Relaxed structures: P-3m1 MgCl2(0001) on Pmn21 AgCu2PS4(010)

4 cells of MgCl2(0001) on 1 of AgCu2PS4(010), with [1-100] along [001]; the film is strained by +4.9% and −1.8% in the plane and −0.8% along its normal. The learned potential PET-MAD placed the film on the substrate, for up to three pairs of terminations. DFT then relaxed up to 6 Å on each side of the interface, with the rest of the substrate held and the rest of the film rigid, and the same atoms of each slab alone.

The interface (6 Ag, 32 Cl, 12 Cu, 16 Mg, 6 P and 24 S atoms), relaxed in r2SCAN+rVV10:
96
Lattice="6.148 0 0 0 7.5813 0 0 0 53.76" pbc="T T F"
S 5.334 2.127 6.991
S 5.335 5.477 7.003
S 2.015 3.796 7.498
Cu 3.264 1.991 7.789
Cu 3.262 5.6 7.794
P 6.096 3.799 7.898
Ag 6.083 0.015 8.231
S 2.463 0.005 8.414
Ag 3.074 3.795 9.967
S 5.619 3.792 9.959
P 3.051 0.003 10.409
S 5.112 -0.001 10.603
Cu 0.013 1.934 11.131
Cu 0.007 5.644 11.137
S 2.279 1.702 11.305
S 2.275 5.887 11.306
S 5.362 2.115 13.298
S 5.362 5.466 13.298
Cu 3.105 1.875 13.441
Cu 3.105 5.706 13.441
S 2.034 3.791 14.035
P 6.124 3.791 14.242
Ag 0.013 0 14.488
S 2.511 0 14.589
S 5.585 3.791 16.244
Ag 3.087 3.791 16.345
P 3.05 0 16.591
S 5.108 0 16.798
Cu 0.031 1.916 17.392
Cu 0.031 5.666 17.392
S 2.288 1.676 17.535
S 2.288 5.906 17.535
S 5.367 2.069 19.543
S 5.365 5.476 19.544
Cu 3.101 1.855 19.69
Cu 3.101 5.7 19.683
S 2.037 3.779 20.25
P 6.126 3.772 20.448
S 2.542 7.565 20.837
Ag 6.134 7.56 20.881
S 5.538 3.761 22.446
Ag 3.034 3.711 22.613
P 2.987 7.537 22.89
Cu 0.149 1.758 23.076
Cu 0.151 5.763 23.077
S 5.061 7.548 23.32
S 2.241 1.634 23.802
S 2.256 5.835 23.762
Cl 4.42 1.726 26.701
Cl 1.325 3.625 26.666
Cl 4.42 5.51 26.693
Cl 1.312 7.414 26.733
Mg 2.345 1.725 28.038
Mg 2.346 5.514 28.036
Mg 5.422 3.618 28.054
Mg 5.418 7.409 28.073
Cl 0.293 1.737 29.409
Cl 3.35 3.618 29.391
Cl 0.291 5.499 29.407
Cl 3.358 7.406 29.403
Cl 2.441 1.683 32.49
Cl 5.515 3.579 32.49
Cl 2.441 5.474 32.49
Cl 5.515 7.369 32.49
Mg 0.383 1.684 33.838
Mg 3.457 3.579 33.838
Mg 0.383 5.474 33.838
Mg 3.457 7.37 33.838
Cl 4.472 1.683 35.186
Cl 1.397 3.578 35.186
Cl 4.472 5.474 35.186
Cl 1.397 7.369 35.186
Cl 2.441 1.683 38.289
Cl 5.515 3.579 38.289
Cl 2.441 5.474 38.289
Cl 5.515 7.369 38.289
Mg 0.383 1.684 39.638
Mg 3.457 3.579 39.638
Mg 0.383 5.474 39.638
Mg 3.457 7.37 39.638
Cl 4.472 1.683 40.985
Cl 1.397 3.578 40.985
Cl 4.472 5.474 40.985
Cl 1.397 7.369 40.985
Cl 2.334 1.684 44.051
Cl 5.408 3.58 44.051
Cl 2.334 5.475 44.051
Cl 5.408 7.37 44.051
Mg 0.273 1.686 45.397
Mg 3.347 3.582 45.397
Mg 0.273 5.477 45.397
Mg 3.347 7.372 45.397
Cl 4.363 1.685 46.752
Cl 1.289 3.58 46.752
Cl 4.363 5.476 46.752
Cl 1.289 7.371 46.752

The strained slab of P-3m1 MgCl2(0001) alone (32 Cl and 16 Mg atoms), relaxed in r2SCAN+rVV10:
48
Lattice="6.148 0 0 0 7.5813 0 0 0 33.6" pbc="T T F"
Cl 4.354 1.645 6.762
Cl 1.279 3.54 6.76
Cl 4.353 5.437 6.76
Cl 1.281 7.331 6.759
Mg 2.295 1.648 8.117
Mg 5.369 3.544 8.116
Mg 2.295 5.438 8.116
Mg 5.371 7.333 8.117
Cl 0.235 1.646 9.463
Cl 3.31 3.541 9.463
Cl 0.236 5.437 9.463
Cl 3.31 7.332 9.461
Cl 2.417 1.643 12.579
Cl 5.491 3.538 12.579
Cl 2.417 5.434 12.579
Cl 5.491 7.329 12.579
Mg 0.358 1.643 13.927
Mg 3.433 3.539 13.927
Mg 0.358 5.434 13.927
Mg 3.433 7.329 13.927
Cl 4.447 1.643 15.274
Cl 1.373 3.538 15.274
Cl 4.447 5.433 15.274
Cl 1.373 7.329 15.274
Cl 2.417 1.643 18.378
Cl 5.491 3.538 18.378
Cl 2.417 5.434 18.378
Cl 5.491 7.329 18.378
Mg 0.358 1.643 19.726
Mg 3.433 3.539 19.726
Mg 0.358 5.434 19.726
Mg 3.433 7.329 19.726
Cl 4.447 1.643 21.074
Cl 1.373 3.538 21.074
Cl 4.447 5.433 21.074
Cl 1.373 7.329 21.074
Cl 2.31 1.644 24.14
Cl 5.384 3.539 24.14
Cl 2.31 5.435 24.14
Cl 5.384 7.33 24.14
Mg 0.249 1.646 25.486
Mg 3.323 3.541 25.486
Mg 0.249 5.436 25.486
Mg 3.323 7.332 25.486
Cl 4.339 1.644 26.841
Cl 1.265 3.54 26.841
Cl 4.339 5.435 26.841
Cl 1.265 7.33 26.841
